Relaxed structures from a DFT study of these cases:
- a 2-atom In cluster on hydroxylated α-Al2O3(0001), with 15.3 bridging OH per nm²
- a single In adatom on hydroxylated α-Al2O3(0001), with 15.3 bridging OH per nm²
- a 3-atom In cluster on hydroxylated α-Al2O3(0001), with 15.3 bridging OH per nm²
- a 4-atom In cluster on hydroxylated α-Al2O3(0001), with 15.3 bridging OH per nm²
- a 5-atom In cluster on hydroxylated α-Al2O3(0001), with 15.3 bridging OH per nm²
- a 6-atom In cluster on hydroxylated α-Al2O3(0001), with 15.3 bridging OH per nm²

They can include metastable forms and reference structures, such as a clean host or a free molecule. Learned potentials proposed many of the starting structures, and made any amorphous part.

A slab (Al49H21In5O84, net moment 1 μB), relaxed in r2SCAN+rVV10 with the first 35 atoms held:
159
Lattice="12.5758 0 0 -6.2879 10.891 0 0 0 26" pbc="T T F"
Al 0.001 0 2
Al 8.085 1.556 2
Al 3.594 3.112 2
Al -0.897 4.668 2
Al 7.187 6.224 2
Al 2.696 7.78 2
Al -1.796 9.336 2
O 11.002 0.59 2.137
O 1.299 1.069 2.137
O 3.871 1.453 2.137
O 6.511 2.146 2.137
O 9.383 2.625 2.137
O -0.621 3.009 2.137
O 2.019 3.702 2.137
O 4.892 4.181 2.137
O 7.464 4.565 2.137
O -2.472 5.258 2.137
O 0.401 5.737 2.137
O 2.972 6.121 2.137
O 5.612 6.814 2.137
O -4.091 7.293 2.137
O -1.519 7.677 2.137
O 1.121 8.369 2.137
O 3.994 8.848 2.137
O 6.565 9.233 2.137
O -3.37 9.925 2.137
O -0.498 10.404 2.137
O 2.074 10.788 2.137
Al 5.39 1.038 3.002
Al 0.899 2.594 3.002
Al 8.984 4.149 3.002
Al 4.492 5.705 3.002
Al 0.001 7.261 3.002
Al -4.49 8.817 3.002
Al 3.594 10.373 3.002
Al 2.695 0.519 3.28
Al 10.781 2.075 3.28
Al 6.288 3.632 3.278
Al 1.796 5.186 3.279
Al -2.694 6.743 3.281
Al 5.392 8.299 3.279
Al 0.898 9.854 3.28
O 4.277 0.066 4.28
O 6.789 0.561 4.28
O 9.597 0.931 4.28
O -0.216 1.621 4.28
O 2.296 2.114 4.275
O 5.108 2.488 4.278
O 7.868 3.177 4.28
O 10.38 3.67 4.279
O 0.613 4.045 4.277
O 3.377 4.735 4.275
O 5.892 5.226 4.277
O 8.699 5.598 4.281
O -1.114 6.29 4.282
O 1.397 6.785 4.28
O 4.209 7.157 4.277
O 6.973 7.845 4.279
O -3.091 8.337 4.279
O -0.282 8.712 4.282
O 2.478 9.4 4.281
O 4.992 9.893 4.279
O -4.774 10.266 4.278
Al 8.086 1.556 5.144
Al 3.592 3.112 5.145
Al 2.697 7.778 5.145
Al -0.897 4.667 5.155
Al 7.188 6.224 5.153
Al -1.796 9.335 5.152
Al -6.284 10.888 5.155
Al 5.386 1.041 5.611
Al 0.893 2.591 5.612
Al 8.983 4.15 5.611
Al 4.491 5.708 5.607
Al -0.003 7.262 5.615
Al -4.491 8.815 5.614
Al 3.595 10.371 5.609
O 8.357 0.109 6.464
O 11.189 0.474 6.466
O 1.113 0.961 6.463
O 3.866 1.676 6.459
O 6.698 2.04 6.475
O 9.194 2.516 6.468
O -0.625 3.233 6.463
O 2.2 3.591 6.457
O 4.701 4.076 6.451
O 7.463 4.777 6.474
O -2.287 5.146 6.468
O 0.213 5.632 6.466
O 2.964 6.343 6.45
O 5.805 6.703 6.456
O 8.303 7.182 6.467
O -1.518 7.902 6.47
O 1.304 8.261 6.485
O 3.806 8.742 6.468
O 6.565 9.454 6.465
O -3.185 9.812 6.468
O -0.685 10.3 6.463
Al 2.693 0.518 7.395
Al 10.791 2.07 7.395
Al 6.27 3.635 7.382
Al 1.792 5.182 7.386
Al -2.689 6.739 7.401
Al 5.401 8.294 7.392
Al 0.883 9.853 7.396
Al 12.558 0.017 7.73
Al 8.08 1.554 7.702
Al 3.561 3.13 7.71
Al -0.921 4.684 7.731
Al 7.173 6.242 7.726
Al 2.688 7.781 7.705
Al -1.82 9.35 7.723
O 4.229 7.31 8.542
O 6.941 0.452 8.591
H 4.83 0.616 8.596
O 9.616 1.085 8.551
O -0.421 1.539 8.622
O 2.441 2.003 8.599
O 5.11 2.677 8.562
O 10.515 3.553 8.596
H 8.456 3.716 8.612
O 0.622 4.216 8.566
O 3.169 4.655 8.609
O 6.028 5.114 8.579
H 3.922 5.27 8.625
O 8.708 5.759 8.572
O -1.324 6.204 8.631
O 1.561 6.674 8.616
O 6.768 7.76 8.627
O -2.944 8.224 8.611
O -0.278 8.904 8.599
O 2.312 9.323 8.646
O 5.141 9.774 8.612
H 3.054 9.96 8.603
O -4.763 10.436 8.573
O -2.206 10.886 8.617
H 0.329 2.156 8.661
O 7.702 3.091 8.655
H -0.572 6.817 8.683
H 7.522 8.373 8.664
H 1.961 6.358 9.433
H 7.221 0.237 9.495
H 9.77 1.319 9.473
H 2.789 1.763 9.464
H 5.174 2.97 9.48
H -1.765 3.297 9.474
H 0.788 4.437 9.482
H 6.245 4.924 9.497
H 8.872 5.987 9.487
H 4.39 7.467 9.476
H -2.58 7.962 9.46
H -0.21 9.245 9.498
H 5.513 9.486 9.45
H -4.6 10.681 9.484
In 7.479 2.836 11.078
In 2.388 8.75 11.127
In 5.101 1.136 11.592
In 9.217 0.848 12.168
In 0.597 10.249 12.894

A slab (Al49H21In5O84, net moment 1 μB), relaxed in PBEsol with the first 35 atoms held:
159
Lattice="12.5758 0 0 -6.2879 10.891 0 0 0 26" pbc="T T F"
Al 0.001 0 2
Al 8.085 1.556 2
Al 3.594 3.112 2
Al -0.897 4.668 2
Al 7.187 6.224 2
Al 2.696 7.78 2
Al -1.796 9.336 2
O 11.002 0.59 2.137
O 1.299 1.069 2.137
O 3.871 1.453 2.137
O 6.511 2.146 2.137
O 9.383 2.625 2.137
O -0.621 3.009 2.137
O 2.019 3.702 2.137
O 4.892 4.181 2.137
O 7.464 4.565 2.137
O -2.472 5.258 2.137
O 0.401 5.737 2.137
O 2.972 6.121 2.137
O 5.612 6.814 2.137
O -4.091 7.293 2.137
O -1.519 7.677 2.137
O 1.121 8.369 2.137
O 3.994 8.848 2.137
O 6.565 9.233 2.137
O -3.37 9.925 2.137
O -0.498 10.404 2.137
O 2.074 10.788 2.137
Al 5.39 1.038 3.002
Al 0.899 2.594 3.002
Al 8.984 4.149 3.002
Al 4.492 5.705 3.002
Al 0.001 7.261 3.002
Al -4.49 8.817 3.002
Al 3.594 10.373 3.002
Al 2.696 0.52 3.292
Al 10.78 2.074 3.292
Al 6.288 3.63 3.295
Al 1.799 5.187 3.293
Al -2.694 6.743 3.291
Al 5.389 8.299 3.293
Al 0.899 9.855 3.293
O 4.275 0.067 4.288
O 6.787 0.557 4.289
O 9.598 0.934 4.287
O -0.217 1.625 4.285
O 2.298 2.113 4.287
O 5.109 2.488 4.29
O 7.868 3.18 4.292
O 10.379 3.672 4.29
O 0.619 4.045 4.287
O 3.378 4.735 4.291
O 5.89 5.226 4.291
O 8.705 5.6 4.292
O -1.116 6.289 4.29
O 1.398 6.78 4.289
O 4.212 7.155 4.29
O 6.968 7.846 4.29
O -3.095 8.335 4.287
O -0.281 8.71 4.288
O 2.476 9.402 4.29
O 4.989 9.892 4.286
O -4.774 10.266 4.287
Al 12.573 0 5.161
Al 8.085 1.555 5.168
Al 3.595 3.111 5.17
Al -0.893 4.665 5.157
Al 7.187 6.223 5.161
Al 2.698 7.778 5.167
Al -1.796 9.334 5.158
Al 5.388 1.038 5.626
Al 0.9 2.591 5.622
Al 8.98 4.15 5.626
Al 4.49 5.704 5.629
Al 0.001 7.26 5.621
Al -4.498 8.822 5.622
Al 3.587 10.372 5.624
O 8.36 0.124 6.482
O 11.185 0.48 6.476
O 1.109 0.958 6.474
O 3.869 1.672 6.487
O 6.696 2.033 6.49
O 9.199 2.524 6.488
O -0.627 3.231 6.471
O 2.208 3.588 6.481
O 4.709 4.073 6.49
O 7.46 4.788 6.482
O -2.285 5.148 6.506
O 0.214 5.629 6.488
O 2.971 6.344 6.484
O 5.796 6.704 6.502
O 8.291 7.188 6.481
O -1.52 7.889 6.48
O 1.303 8.254 6.489
O 3.802 8.739 6.479
O 6.554 9.448 6.482
O -3.179 9.816 6.476
O -0.681 10.295 6.486
Al 2.691 0.516 7.41
Al 10.779 2.069 7.405
Al 6.287 3.625 7.421
Al 1.809 5.181 7.416
Al -2.709 6.745 7.404
Al 5.374 8.302 7.42
Al 0.906 9.852 7.418
Al 12.55 0.016 7.745
Al -0.901 4.668 7.732
Al 7.171 6.228 7.741
Al -1.807 9.354 7.735
Al 8.061 1.577 7.757
Al 3.57 3.125 7.761
Al 2.669 7.797 7.754
O 6.929 0.437 8.644
O 9.61 1.1 8.599
O -0.414 1.548 8.648
O 2.416 1.993 8.617
O 5.115 2.636 8.601
O 0.64 4.188 8.578
O 8.719 5.765 8.609
O 1.538 6.661 8.645
H -0.508 6.87 8.621
O 4.216 7.32 8.612
O -2.955 8.223 8.595
H 7.554 8.429 8.629
O -0.273 8.852 8.594
O 5.107 9.786 8.607
O -4.762 10.403 8.562
H 4.83 0.621 8.693
H 0.369 2.153 8.654
O 7.663 3.106 8.661
O -2.017 3.56 8.676
H 8.422 3.736 8.693
O 3.178 4.659 8.66
O 6.041 5.114 8.656
H 3.947 5.277 8.688
O -1.267 6.227 8.679
O 6.802 7.779 8.675
O 2.277 9.33 8.654
H 3.047 9.949 8.661
O -2.212 10.87 8.675
H -1.525 3.181 9.43
H 7.341 0.127 9.467
H 9.771 1.378 9.511
H 2.692 1.731 9.515
H 5.272 2.892 9.521
H 0.785 4.388 9.519
H 6.466 4.801 9.474
H 8.781 6.088 9.534
H 1.949 6.339 9.466
H 4.333 7.626 9.53
H -2.596 7.975 9.474
H -0.152 9.113 9.52
H 5.356 9.591 9.535
H -4.594 10.629 9.499
In -1.222 5.699 11.077
In 6.548 7.654 11.233
In -2.712 10.536 11.578
In -3.245 7.748 11.855
In -5.616 10.473 11.947

A slab (Al49H21In5O84, net moment 1 μB), relaxed in rev-vdW-DF2 with the first 35 atoms held:
159
Lattice="12.5758 0 0 -6.2879 10.891 0 0 0 26" pbc="T T F"
Al 0.001 0 2
Al 8.085 1.556 2
Al 3.594 3.112 2
Al -0.897 4.668 2
Al 7.187 6.224 2
Al 2.696 7.78 2
Al -1.796 9.336 2
O 11.002 0.59 2.137
O 1.299 1.069 2.137
O 3.871 1.453 2.137
O 6.511 2.146 2.137
O 9.383 2.625 2.137
O -0.621 3.009 2.137
O 2.019 3.702 2.137
O 4.892 4.181 2.137
O 7.464 4.565 2.137
O -2.472 5.258 2.137
O 0.401 5.737 2.137
O 2.972 6.121 2.137
O 5.612 6.814 2.137
O -4.091 7.293 2.137
O -1.519 7.677 2.137
O 1.121 8.369 2.137
O 3.994 8.848 2.137
O 6.565 9.233 2.137
O -3.37 9.925 2.137
O -0.498 10.404 2.137
O 2.074 10.788 2.137
Al 5.39 1.038 3.002
Al 0.899 2.594 3.002
Al 8.984 4.149 3.002
Al 4.492 5.705 3.002
Al 0.001 7.261 3.002
Al -4.49 8.817 3.002
Al 3.594 10.373 3.002
Al 2.695 0.52 3.3
Al 10.779 2.074 3.3
Al 6.289 3.63 3.303
Al 1.799 5.187 3.301
Al -2.694 6.743 3.3
Al 5.39 8.299 3.301
Al 0.899 9.855 3.301
O 4.274 0.067 4.298
O 6.788 0.557 4.3
O 9.597 0.935 4.297
O -0.218 1.624 4.295
O 2.299 2.112 4.297
O 5.108 2.49 4.3
O 7.867 3.179 4.303
O 10.381 3.671 4.3
O 0.619 4.046 4.297
O 3.377 4.735 4.3
O 5.891 5.226 4.301
O 8.704 5.601 4.303
O -1.117 6.287 4.301
O 1.399 6.779 4.3
O 4.212 7.156 4.3
O 6.967 7.845 4.3
O -3.093 8.334 4.297
O -0.282 8.712 4.298
O 2.475 9.401 4.299
O 4.99 9.891 4.296
O -4.775 10.267 4.297
Al 12.573 0.001 5.174
Al 8.085 1.555 5.183
Al 3.595 3.111 5.183
Al -0.894 4.665 5.172
Al 7.188 6.223 5.176
Al 2.698 7.778 5.18
Al -1.796 9.334 5.172
Al 5.388 1.038 5.643
Al 0.9 2.591 5.638
Al 8.98 4.149 5.644
Al 4.49 5.704 5.646
Al 0 7.26 5.639
Al -4.498 8.822 5.638
Al 3.587 10.373 5.64
O 8.357 0.121 6.504
O 11.184 0.481 6.495
O 1.112 0.958 6.494
O 3.867 1.67 6.506
O 6.695 2.034 6.511
O 9.201 2.523 6.51
O -0.627 3.229 6.494
O 2.208 3.59 6.499
O 4.71 4.073 6.51
O 7.459 4.786 6.505
O -2.287 5.149 6.525
O 0.215 5.63 6.51
O 2.969 6.341 6.504
O 5.796 6.707 6.519
O 8.292 7.189 6.504
O -1.522 7.887 6.501
O 1.302 8.256 6.508
O 3.804 8.739 6.499
O 6.551 9.445 6.499
O -3.18 9.817 6.494
O -0.681 10.296 6.507
Al 2.692 0.515 7.435
Al 10.78 2.067 7.432
Al 6.288 3.625 7.449
Al 1.809 5.18 7.441
Al -2.708 6.744 7.434
Al 5.375 8.3 7.445
Al 0.904 9.852 7.446
Al 12.553 0.014 7.767
Al 8.062 1.576 7.784
Al 3.571 3.124 7.785
Al -0.903 4.669 7.761
Al 7.169 6.229 7.768
Al 2.669 7.797 7.778
Al -1.808 9.354 7.761
O 9.61 1.098 8.631
O 2.413 1.998 8.644
O 5.114 2.639 8.633
O 0.639 4.187 8.606
O 8.715 5.766 8.64
O 4.213 7.321 8.64
O -2.96 8.227 8.625
O -0.276 8.857 8.629
O 5.104 9.791 8.63
O -4.761 10.402 8.59
O 6.923 0.443 8.671
H 4.83 0.616 8.725
O -0.412 1.541 8.681
H 0.365 2.148 8.695
O 7.666 3.103 8.692
O -2.026 3.561 8.699
H 8.423 3.73 8.736
O 3.178 4.655 8.69
O 6.034 5.119 8.682
H 3.944 5.271 8.73
O -1.269 6.223 8.713
O 1.534 6.665 8.673
H -0.513 6.863 8.656
O 6.799 7.777 8.708
H 7.551 8.421 8.666
O 2.277 9.325 8.685
H 3.041 9.946 8.703
O -2.211 10.87 8.701
H 7.294 0.163 9.523
H -1.579 3.207 9.488
H 0.812 4.359 9.546
H 6.417 4.831 9.528
H 1.918 6.372 9.516
H -2.631 8.002 9.518
H -4.59 10.598 9.53
H 9.769 1.35 9.551
H 2.67 1.764 9.554
H 5.27 2.873 9.559
H 8.785 6.066 9.569
H 4.32 7.607 9.564
H -0.147 9.106 9.557
H 5.321 9.614 9.566
In -1.167 5.736 11.198
In 6.521 7.719 11.353
In -2.707 10.681 11.722
In -3.222 7.832 11.981
In -5.702 10.645 12.012

A slab (Al49H21In5O84, net moment 1 μB), relaxed in PBEsol with the first 35 atoms held:
159
Lattice="12.5758 0 0 -6.2879 10.891 0 0 0 26" pbc="T T F"
Al 0.001 0 2
Al 8.085 1.556 2
Al 3.594 3.112 2
Al -0.897 4.668 2
Al 7.187 6.224 2
Al 2.696 7.78 2
Al -1.796 9.336 2
O 11.002 0.59 2.137
O 1.299 1.069 2.137
O 3.871 1.453 2.137
O 6.511 2.146 2.137
O 9.383 2.625 2.137
O -0.621 3.009 2.137
O 2.019 3.702 2.137
O 4.892 4.181 2.137
O 7.464 4.565 2.137
O -2.472 5.258 2.137
O 0.401 5.737 2.137
O 2.972 6.121 2.137
O 5.612 6.814 2.137
O -4.091 7.293 2.137
O -1.519 7.677 2.137
O 1.121 8.369 2.137
O 3.994 8.848 2.137
O 6.565 9.233 2.137
O -3.37 9.925 2.137
O -0.498 10.404 2.137
O 2.074 10.788 2.137
Al 5.39 1.038 3.002
Al 0.899 2.594 3.002
Al 8.984 4.149 3.002
Al 4.492 5.705 3.002
Al 0.001 7.261 3.002
Al -4.49 8.817 3.002
Al 3.594 10.373 3.002
Al 2.694 0.522 3.292
Al 10.78 2.075 3.292
Al 6.289 3.631 3.294
Al 1.797 5.188 3.294
Al -2.694 6.74 3.292
Al 5.389 8.298 3.293
Al 0.901 9.854 3.293
O 4.273 0.069 4.29
O 6.787 0.554 4.288
O 9.601 0.93 4.286
O -0.216 1.627 4.286
O 2.297 2.114 4.288
O 5.109 2.488 4.289
O 7.868 3.175 4.29
O 10.38 3.669 4.286
O 0.616 4.047 4.287
O 3.378 4.736 4.29
O 5.89 5.224 4.288
O 8.7 5.6 4.287
O -1.118 6.294 4.292
O 1.397 6.781 4.288
O 4.212 7.155 4.289
O 6.969 7.848 4.291
O -3.097 8.341 4.291
O -0.283 8.713 4.289
O 2.48 9.4 4.29
O 4.995 9.889 4.288
O -4.773 10.268 4.291
Al -0.001 0.005 5.16
Al 8.09 1.548 5.168
Al 3.594 3.114 5.168
Al -0.899 4.667 5.168
Al 7.186 6.222 5.16
Al 2.697 7.776 5.169
Al -1.795 9.338 5.151
Al 5.393 1.04 5.62
Al 0.895 2.606 5.625
Al 8.98 4.139 5.623
Al 4.487 5.703 5.628
Al -0.003 7.261 5.627
Al -4.493 8.82 5.619
Al 3.595 10.368 5.628
O 8.362 0.115 6.482
O 11.197 0.476 6.475
O 1.11 0.964 6.477
O 3.875 1.681 6.483
O 6.7 2.022 6.486
O 9.202 2.51 6.483
O -0.623 3.238 6.481
O 2.208 3.601 6.479
O 4.712 4.071 6.488
O 7.456 4.774 6.479
O -2.296 5.144 6.48
O 0.209 5.634 6.485
O 2.971 6.346 6.485
O 5.796 6.695 6.495
O 8.288 7.183 6.483
O -1.544 7.906 6.477
O 1.304 8.256 6.486
O 3.814 8.736 6.484
O 6.576 9.445 6.499
O -3.195 9.841 6.502
O -0.684 10.296 6.484
Al 2.687 0.574 7.4
Al 10.79 2.071 7.412
Al 6.292 3.6 7.421
Al 1.793 5.192 7.421
Al -2.712 6.73 7.404
Al 5.394 8.291 7.426
Al 0.91 9.844 7.424
Al 12.567 0.005 7.743
Al 7.146 6.177 7.74
Al -1.799 9.349 7.713
Al 8.076 1.563 7.756
Al 3.58 3.158 7.76
Al -0.93 4.704 7.758
Al 2.683 7.798 7.757
O 6.924 0.435 8.633
H 4.885 0.655 8.629
O 9.623 1.075 8.592
O -0.396 1.544 8.641
O 2.417 2.034 8.587
H 0.361 2.18 8.642
O 5.114 2.613 8.593
O 10.52 3.552 8.634
O 0.613 4.216 8.6
O 6.019 5.072 8.646
O 8.705 5.77 8.596
O -1.353 6.25 8.632
O 1.54 6.674 8.639
O 4.234 7.315 8.615
H 7.694 8.133 8.578
O -3.06 8.313 8.599
O -0.29 8.85 8.587
O 5.143 9.771 8.612
O 4.125 0.009 8.667
O 7.671 3.089 8.656
H 8.44 3.708 8.681
O 3.172 4.674 8.662
H 3.928 5.308 8.692
H -0.6 6.886 8.674
O 6.802 7.724 8.674
O 2.28 9.327 8.654
H 3.036 9.962 8.665
O -4.735 10.546 8.694
H -4.318 9.656 8.76
H 7.284 0.136 9.485
H 9.8 1.313 9.513
H 2.584 1.788 9.519
H 5.275 2.85 9.518
H -1.668 3.273 9.479
H 0.788 4.459 9.52
H 6.423 4.793 9.486
H 8.875 6.005 9.528
H 1.93 6.38 9.478
H 4.379 7.609 9.53
H -2.816 8.078 9.532
H -0.164 9.026 9.534
H 5.397 9.606 9.548
In -2.422 10.623 11.033
In 0.809 0.119 11.203
In 7.013 8.017 11.37
In -2.812 7.95 12.244
In -3.588 10.761 13.617

A slab (Al49H21In5O84, net moment 1 μB), relaxed in rev-vdW-DF2 with the first 35 atoms held:
159
Lattice="12.5758 0 0 -6.2879 10.891 0 0 0 26" pbc="T T F"
Al 0.001 0 2
Al 8.085 1.556 2
Al 3.594 3.112 2
Al -0.897 4.668 2
Al 7.187 6.224 2
Al 2.696 7.78 2
Al -1.796 9.336 2
O 11.002 0.59 2.137
O 1.299 1.069 2.137
O 3.871 1.453 2.137
O 6.511 2.146 2.137
O 9.383 2.625 2.137
O -0.621 3.009 2.137
O 2.019 3.702 2.137
O 4.892 4.181 2.137
O 7.464 4.565 2.137
O -2.472 5.258 2.137
O 0.401 5.737 2.137
O 2.972 6.121 2.137
O 5.612 6.814 2.137
O -4.091 7.293 2.137
O -1.519 7.677 2.137
O 1.121 8.369 2.137
O 3.994 8.848 2.137
O 6.565 9.233 2.137
O -3.37 9.925 2.137
O -0.498 10.404 2.137
O 2.074 10.788 2.137
Al 5.39 1.038 3.002
Al 0.899 2.594 3.002
Al 8.984 4.149 3.002
Al 4.492 5.705 3.002
Al 0.001 7.261 3.002
Al -4.49 8.817 3.002
Al 3.594 10.373 3.002
Al 2.694 0.522 3.3
Al 10.78 2.075 3.301
Al 6.289 3.63 3.302
Al 1.797 5.188 3.302
Al -2.694 6.74 3.3
Al 5.389 8.298 3.301
Al 0.901 9.854 3.3
O 4.272 0.067 4.3
O 6.789 0.555 4.297
O 9.601 0.931 4.297
O -0.216 1.625 4.297
O 2.299 2.114 4.298
O 5.109 2.489 4.299
O 7.868 3.174 4.301
O 10.382 3.669 4.296
O 0.615 4.048 4.297
O 3.377 4.734 4.3
O 5.891 5.224 4.298
O 8.699 5.602 4.298
O -1.118 6.292 4.302
O 1.398 6.781 4.298
O 4.211 7.156 4.299
O 6.968 7.847 4.301
O -3.095 8.34 4.301
O -0.283 8.714 4.298
O 2.479 9.399 4.299
O 4.997 9.889 4.299
O -4.774 10.269 4.301
Al -0.001 0.005 5.176
Al 8.09 1.549 5.182
Al 3.594 3.113 5.182
Al -0.899 4.667 5.183
Al 7.186 6.222 5.175
Al 2.696 7.776 5.182
Al -1.794 9.338 5.166
Al 5.393 1.04 5.636
Al 0.896 2.605 5.642
Al 8.981 4.139 5.64
Al 4.487 5.703 5.644
Al -0.002 7.261 5.643
Al -4.492 8.82 5.636
Al 3.596 10.368 5.644
O 8.363 0.113 6.504
O 11.196 0.476 6.497
O 1.114 0.964 6.499
O 3.875 1.679 6.503
O 6.699 2.025 6.506
O 9.205 2.511 6.505
O -0.623 3.236 6.503
O 2.207 3.602 6.5
O 4.714 4.072 6.508
O 7.456 4.773 6.5
O -2.295 5.145 6.5
O 0.211 5.634 6.507
O 2.97 6.343 6.506
O 5.795 6.697 6.514
O 8.29 7.184 6.505
O -1.541 7.904 6.498
O 1.304 8.258 6.505
O 3.815 8.736 6.504
O 6.576 9.442 6.522
O -3.196 9.838 6.524
O -0.681 10.297 6.503
Al 2.691 0.571 7.431
Al 10.791 2.07 7.44
Al 6.293 3.602 7.447
Al 1.794 5.191 7.449
Al -2.708 6.732 7.427
Al 5.392 8.29 7.449
Al 0.911 9.845 7.449
Al -1.798 9.353 7.741
Al 12.571 0.005 7.77
Al 8.077 1.564 7.783
Al 3.581 3.158 7.785
Al -0.929 4.701 7.785
Al 7.148 6.181 7.766
Al 2.682 7.797 7.782
O 9.623 1.077 8.625
O 2.421 2.037 8.62
O 5.115 2.62 8.624
O 0.613 4.214 8.631
O 8.707 5.77 8.621
O 4.23 7.316 8.643
H 7.675 8.148 8.629
O -3.045 8.306 8.637
O -0.287 8.854 8.616
O 5.142 9.775 8.639
O 4.12 0.006 8.693
O 6.922 0.44 8.659
H 4.879 0.645 8.664
O -0.396 1.541 8.67
H 0.358 2.177 8.683
O 7.673 3.088 8.688
O 10.516 3.557 8.663
H 8.438 3.705 8.723
O 3.173 4.671 8.693
O 6.017 5.08 8.674
H 3.926 5.303 8.736
O -1.348 6.245 8.665
O 1.532 6.679 8.665
H -0.592 6.873 8.714
O 6.795 7.722 8.708
O 2.28 9.323 8.686
H 3.033 9.957 8.71
O -4.74 10.549 8.731
H -4.324 9.666 8.816
H 7.245 0.169 9.533
H 2.602 1.802 9.55
H -1.708 3.301 9.531
H 6.384 4.818 9.534
H 1.88 6.413 9.53
H 9.793 1.3 9.552
H 5.274 2.838 9.554
H 0.789 4.429 9.558
H 8.882 5.97 9.558
H 4.365 7.587 9.565
H -2.782 8.064 9.556
H -0.148 9.021 9.563
H 5.365 9.611 9.577
In -2.353 10.621 11.166
In 0.804 0.146 11.301
In 7.004 7.969 11.475
In -2.749 7.893 12.346
In -3.578 10.827 13.797

A slab (Al49H21In6O84), relaxed in r2SCAN+rVV10 with the first 35 atoms held:
160
Lattice="12.5758 0 0 -6.2879 10.891 0 0 0 26" pbc="T T F"
Al 0.001 0 2
Al 8.085 1.556 2
Al 3.594 3.112 2
Al -0.897 4.668 2
Al 7.187 6.224 2
Al 2.696 7.78 2
Al -1.796 9.336 2
O 11.002 0.59 2.137
O 1.299 1.069 2.137
O 3.871 1.453 2.137
O 6.511 2.146 2.137
O 9.383 2.625 2.137
O -0.621 3.009 2.137
O 2.019 3.702 2.137
O 4.892 4.181 2.137
O 7.464 4.565 2.137
O -2.472 5.258 2.137
O 0.401 5.737 2.137
O 2.972 6.121 2.137
O 5.612 6.814 2.137
O -4.091 7.293 2.137
O -1.519 7.677 2.137
O 1.121 8.369 2.137
O 3.994 8.848 2.137
O 6.565 9.233 2.137
O -3.37 9.925 2.137
O -0.498 10.404 2.137
O 2.074 10.788 2.137
Al 5.39 1.038 3.002
Al 0.899 2.594 3.002
Al 8.984 4.149 3.002
Al 4.492 5.705 3.002
Al 0.001 7.261 3.002
Al -4.49 8.817 3.002
Al 3.594 10.373 3.002
Al 2.695 0.518 3.279
Al 10.778 2.074 3.278
Al 6.29 3.631 3.279
Al 1.797 5.189 3.278
Al -2.694 6.742 3.278
Al 5.391 8.298 3.279
Al 0.899 9.854 3.279
O 4.272 0.066 4.283
O 6.786 0.559 4.277
O 9.596 0.931 4.278
O -0.217 1.621 4.28
O 2.296 2.117 4.282
O 5.101 2.486 4.278
O 7.87 3.175 4.277
O 10.387 3.669 4.278
O 0.611 4.044 4.279
O 3.375 4.733 4.277
O 5.893 5.227 4.275
O 8.701 5.599 4.277
O -1.111 6.29 4.278
O 1.4 6.784 4.278
O 4.21 7.157 4.275
O 6.974 7.842 4.279
O -3.091 8.341 4.279
O -0.284 8.714 4.278
O 2.481 9.4 4.279
O 4.993 9.896 4.277
O -4.775 10.268 4.281
Al 3.594 3.116 5.148
Al 6.286 10.889 5.149
Al 8.084 1.553 5.155
Al -0.899 4.671 5.15
Al 7.192 6.219 5.156
Al 2.7 7.78 5.156
Al -1.793 9.333 5.152
Al 5.383 1.039 5.612
Al 0.896 2.595 5.604
Al 8.984 4.145 5.612
Al 4.496 5.708 5.606
Al 0.004 7.267 5.612
Al -4.491 8.811 5.612
Al 3.587 10.371 5.612
O 8.358 0.121 6.466
O 11.181 0.471 6.478
O 1.097 0.963 6.47
O 3.853 1.675 6.477
O 6.69 2.034 6.463
O 9.196 2.514 6.461
O -0.611 3.217 6.483
O 2.188 3.605 6.474
O 4.707 4.072 6.451
O 7.469 4.785 6.465
O -2.276 5.142 6.458
O 0.221 5.631 6.472
O 2.981 6.358 6.452
O 5.803 6.693 6.466
O 8.307 7.184 6.468
O -1.518 7.898 6.462
O 1.309 8.263 6.467
O 3.814 8.746 6.469
O 6.559 9.443 6.461
O -3.19 9.813 6.481
O -0.692 10.3 6.471
Al 2.672 0.519 7.391
Al 10.771 2.066 7.401
Al 6.292 3.626 7.395
Al 1.819 5.236 7.385
Al -2.683 6.73 7.39
Al 5.392 8.272 7.402
Al 0.902 9.858 7.405
Al 8.062 1.574 7.726
Al 3.582 3.147 7.708
Al -0.897 4.666 7.715
Al 7.176 6.231 7.729
Al 2.685 7.823 7.732
Al -1.811 9.349 7.717
Al 6.25 10.85 7.712
O 4.074 0.01 8.637
O 6.915 0.455 8.589
H 4.824 0.639 8.621
O 9.604 1.107 8.582
H 0.45 1.923 8.618
O 2.359 2.068 8.582
O 5.099 2.651 8.557
O 7.66 3.096 8.619
O -2.046 3.553 8.564
H 8.403 3.722 8.648
O 3.18 4.669 8.594
O 6.035 5.106 8.597
O 8.721 5.766 8.571
O -1.294 6.191 8.62
O 1.548 6.694 8.591
H -0.543 6.812 8.64
O 4.215 7.31 8.567
O 6.769 7.751 8.626
O -2.923 8.219 8.62
O -0.274 8.884 8.563
O 2.27 9.333 8.63
O 5.135 9.748 8.618
O -4.768 10.451 8.566
O -0.414 1.485 8.659
H 1.101 3.45 8.73
O 0.644 4.306 8.679
H 3.933 5.282 8.658
H 7.519 8.366 8.677
H 3.009 9.962 8.684
H 1.882 6.386 9.439
H -2.534 7.916 9.447
H 7.185 0.231 9.484
H 9.712 1.379 9.499
H 2.591 1.88 9.511
H 5.227 2.904 9.476
H -1.879 3.388 9.504
H 6.357 4.841 9.463
H 8.868 6.011 9.486
H 4.385 7.53 9.484
H -0.073 9.044 9.488
H 5.505 9.493 9.469
H -4.663 10.662 9.505
In 0.181 4.675 11.121
In -2.199 10.349 11.167
In -0.672 1.803 11.326
In 5.058 2.033 12.092
In 1.742 0.712 12.271
In 2.602 3.394 12.335
